Relaxed structures from a DFT study of these cases:
- bulk polar (Pca21) Hf0.5Zr0.5O2; ordered alloy, stress-free
- bulk CsCl-type IrAl; stress-free
- a shorted capacitor of polar (Pca21) Hf0.5Zr0.5O2 (001) between IrAl(110) electrodes; 8 cation planes thick, ordered alloy, CsCl-type IrAl strained to fit the film, abrupt single-domain model

They can include metastable forms, forms that only their symmetry keeps from distorting, and reference structures, such as a clean host or a free molecule. Many lattices were held, and may come from another functional. Learned potentials proposed many of the starting structures, and made any amorphous part.

A periodic stack of film and electrode (30 Al, 24 Hf, 30 Ir, 95 O and 24 Zr atoms), relaxed in r2SCAN+rVV10 with its third lattice vector free:
203
Lattice="5.2453 0 0 0.0046 15.1053 0 0.1323 7.0712 31.1901" pbc="T T T"
Zr 2.584 7.609 0.025
O 0.979 11.518 0.598
O 0.902 1.492 0.728
O 3.449 5.936 0.705
O 0.856 6.579 0.727
O 3.47 0.963 0.762
O 1.521 13.971 0.917
O 4.112 3.534 1.005
O 3.666 11.045 1.046
O 4.18 13.619 1.097
O 1.48 3.925 1.182
O 4.13 8.516 1.248
O 1.464 8.973 1.164
Hf 0.215 2.505 2.431
Hf 0.199 12.493 2.357
Zr 2.794 14.936 2.392
Zr 2.843 4.881 2.486
Hf 0.256 7.567 2.541
Zr 2.886 9.886 2.588
O 4.571 0.844 3.17
O 1.928 1.504 3.186
O 4.647 5.851 3.17
O 2.011 6.581 3.193
O 1.95 11.569 3.165
O 4.636 10.902 3.336
O 3.85 13.558 3.632
O 1.195 13.904 3.584
O 3.899 3.484 3.655
O 1.258 3.872 3.704
O 3.95 8.493 3.788
O 1.292 8.913 3.778
Hf 5.123 14.899 4.921
Zr 2.5 2.472 4.984
Hf 5.143 4.828 4.995
Zr 2.518 12.553 4.96
Zr 2.521 7.524 5.07
Hf 5.143 9.869 5.086
O 3.379 15.873 5.649
O 0.738 1.484 5.682
O 3.374 5.791 5.664
O 0.741 6.529 5.715
O 3.36 10.831 5.704
O 0.77 11.558 5.73
O 4.086 3.453 6.225
O 1.44 3.86 6.24
O 4.098 13.523 6.198
O 1.451 13.936 6.178
O 4.077 8.479 6.315
O 1.44 8.887 6.312
Hf 0.225 2.487 7.503
Zr 2.845 4.83 7.528
Hf 0.227 12.57 7.5
Zr 2.847 14.908 7.488
Hf 0.234 7.529 7.572
Zr 2.854 9.877 7.58
O 4.622 5.816 8.217
O 2.003 6.56 8.209
O 4.633 10.852 8.222
O 1.992 11.603 8.19
O 4.619 15.892 8.184
O 1.998 16.638 8.161
O 3.917 13.529 8.744
O 1.276 13.947 8.736
O 3.921 3.459 8.768
O 1.275 3.868 8.778
O 3.935 8.487 8.835
O 1.286 8.901 8.836
Zr 2.502 2.488 10.038
Hf 5.133 4.831 10.048
Zr 2.512 12.542 10.033
Hf 5.128 14.895 10.011
Zr 2.507 7.529 10.101
Hf 5.122 9.85 10.092
O 3.343 15.845 10.644
O 3.362 5.786 10.709
O 3.34 10.798 10.696
O 0.717 11.585 10.693
O 0.723 16.62 10.7
O 0.731 6.546 10.753
O 4.073 3.454 11.3
O 1.433 3.875 11.317
O 4.076 13.516 11.275
O 1.419 13.929 11.261
O 4.066 8.467 11.378
O 1.423 8.909 11.37
Hf 0.219 12.527 12.54
Zr 2.824 14.897 12.505
Hf 0.237 17.629 12.548
Zr 2.86 4.866 12.583
Hf 0.259 7.544 12.623
Zr 2.871 9.867 12.632
O 2.042 11.643 13.12
O 4.619 15.882 13.131
O 4.678 5.789 13.222
O 2.051 6.619 13.221
O 4.685 10.757 13.157
O 2.014 16.666 13.159
O 3.947 3.458 13.832
O 3.903 13.516 13.785
O 1.277 13.95 13.777
O 1.301 3.904 13.865
O 1.329 8.926 13.935
O 3.989 8.447 13.952
Hf 5.073 14.922 14.949
Zr 2.503 17.593 15.039
Hf 5.126 4.86 15.091
Hf 5.118 9.827 15.146
Zr 2.448 12.561 15.056
Zr 2.521 7.544 15.185
O 0.596 11.681 15.426
O 3.282 10.73 15.495
O 3.325 5.749 15.613
O 3.294 15.834 15.637
O 0.634 16.702 15.557
O 0.695 6.633 15.683
O 4.048 13.553 16.283
O 1.272 14.1 16.291
O 4.003 18.523 16.354
O 1.379 3.852 16.49
O 1.394 8.962 16.537
O 3.977 8.491 16.626
O 2.218 12.136 17.41
Hf 0.216 12.593 17.383
Hf 0.183 17.469 17.432
Zr 2.805 10.175 17.543
Zr 2.937 4.761 17.61
Zr 2.823 14.725 17.55
Hf 0.278 7.501 17.654
O 4.87 10.731 17.815
O 4.7 5.706 17.972
O 1.538 16.186 18.01
O 1.988 6.437 18.09
O 4.116 16.143 18.156
Al 5.242 10.836 19.722
Al 1.952 6.165 19.966
Ir 4.665 13.42 19.986
Al 3.96 16.11 19.978
Ir 4.548 6.078 20.144
Ir 1.352 16.059 20.109
Ir 2.928 18.692 20.111
Al 3.678 8.512 20.179
Ir 1.039 8.575 20.182
Ir 2.717 10.895 20.249
Al 2.041 13.422 20.164
Al 0.307 18.664 20.163
Al 3.785 12.287 22.137
Al 0.3 14.772 22.088
Al 2.087 17.316 22.148
Al 0.261 7.251 22.179
Ir 1.122 12.295 22.245
Ir 2.944 14.802 22.192
Ir 4.705 17.289 22.188
Ir 1.169 19.844 22.222
Al 3.794 19.845 22.171
Ir 2.882 7.238 22.254
Al 1.975 9.752 22.267
Ir 4.62 9.795 22.269
Al 2.041 5.968 24.294
Ir 4.67 5.983 24.282
Ir 1.135 8.5 24.307
Al 3.763 8.51 24.292
Al 0.258 11.044 24.299
Ir 2.882 11.038 24.307
Al 2.026 13.547 24.263
Ir 4.64 13.555 24.284
Ir 1.179 16.046 24.279
Al 3.812 16.048 24.283
Ir 2.942 18.544 24.257
Al 0.322 18.552 24.281
Ir 2.927 7.221 26.35
Ir 1.216 19.802 26.326
Al 3.829 19.816 26.316
Al 0.301 7.222 26.356
Al 2.002 9.75 26.396
Ir 4.643 9.769 26.366
Ir 1.148 12.278 26.357
Al 3.767 12.299 26.422
Al 0.278 14.766 26.445
Ir 2.916 14.802 26.352
Al 2.046 17.271 26.434
Ir 4.68 17.31 26.377
Ir 2.938 18.694 28.331
Ir 4.874 20.995 28.305
Ir 1.248 8.331 28.396
Al 3.727 8.508 28.395
Ir 2.897 10.908 28.436
Al 0.186 11.013 28.435
Al 2.003 13.552 28.431
Ir 4.589 13.419 28.533
Al 3.876 15.94 28.477
Ir 1.129 15.993 28.502
Al 0.451 18.557 28.552
Al 2.172 21.114 28.595
O 4.808 8.644 29.783
O 1.259 10.972 29.902
O 4.463 18.589 29.887
O 3.485 21.296 29.928
O 3.495 16.248 30.167
Hf 5.198 7.049 31.064
Zr 2.636 9.627 31.104
Zr 2.864 19.547 31.139
Hf 5.291 12.108 31.177
Hf 5.216 16.993 31.159
